Relaxed structures from a DFT study of these cases:
- bulk tetragonal (P4mm) KNbO3; stress-free
- bulk fcc Rh; stress-free
- a shorted capacitor of tetragonal (P4mm) KNbO3 (001) between Rh(001) electrodes; 17 cation planes thick, ending in NbO2, fcc Rh strained to fit the film, abrupt single-domain model

They can include metastable forms, forms that only their symmetry keeps from distorting, and reference structures, such as a clean host or a free molecule. Many lattices were held, and may come from another functional. Learned potentials proposed many of the starting structures, and made any amorphous part.

A periodic stack of film and electrode (8 K, 9 Nb, 26 O and 10 Rh atoms), relaxed in r2SCAN+rVV10 with its third lattice vector free:
53
Lattice="3.9696 0 0 0 3.9696 0 0 0 43.5364" pbc="T T T"
K 0 0 0.02
O 1.985 0 1.936
O 0 1.985 1.936
Nb 1.985 1.985 2.053
O 1.985 1.985 3.941
K 0 0 4.018
O 1.985 0 5.967
O 0 1.985 5.967
Nb 1.985 1.985 6.088
K 0 0 8.048
O 1.985 1.985 7.976
O 1.985 0 10.002
O 0 1.985 10.002
Nb 1.985 1.985 10.123
O 1.985 1.985 12.011
K 0 0 12.082
O 1.985 0 14.035
O 0 1.985 14.035
Nb 1.985 1.985 14.156
O 1.985 1.985 16.044
K 0 0 16.115
O 1.985 0 18.065
O 0 1.985 18.065
Nb 1.985 1.985 18.183
K 0 0 20.143
O 1.985 1.985 20.074
O 1.985 0 22.095
O 0 1.985 22.095
Nb 1.985 1.985 22.204
O 1.985 1.985 24.106
K 0 0 24.162
O 1.985 0 26.125
O 0 1.985 26.125
Nb 1.985 1.985 26.21
K 0 0 28.141
O 1.985 1.985 28.132
O 1.985 0 30.086
O 0 1.985 30.086
Nb 1.985 1.985 30.198
Rh 1.985 0 32.16
Rh 0 1.985 32.16
Rh 0 0 33.975
Rh 1.985 1.985 34.02
Rh 1.985 0 35.807
Rh 0 1.985 35.807
Rh 0 0 37.648
Rh 1.985 1.985 37.599
Rh 1.985 0 39.434
Rh 0 1.985 39.434
O 1.985 0 41.506
O 0 1.985 41.506
Nb 1.985 1.985 41.534
O 1.985 1.985 43.447
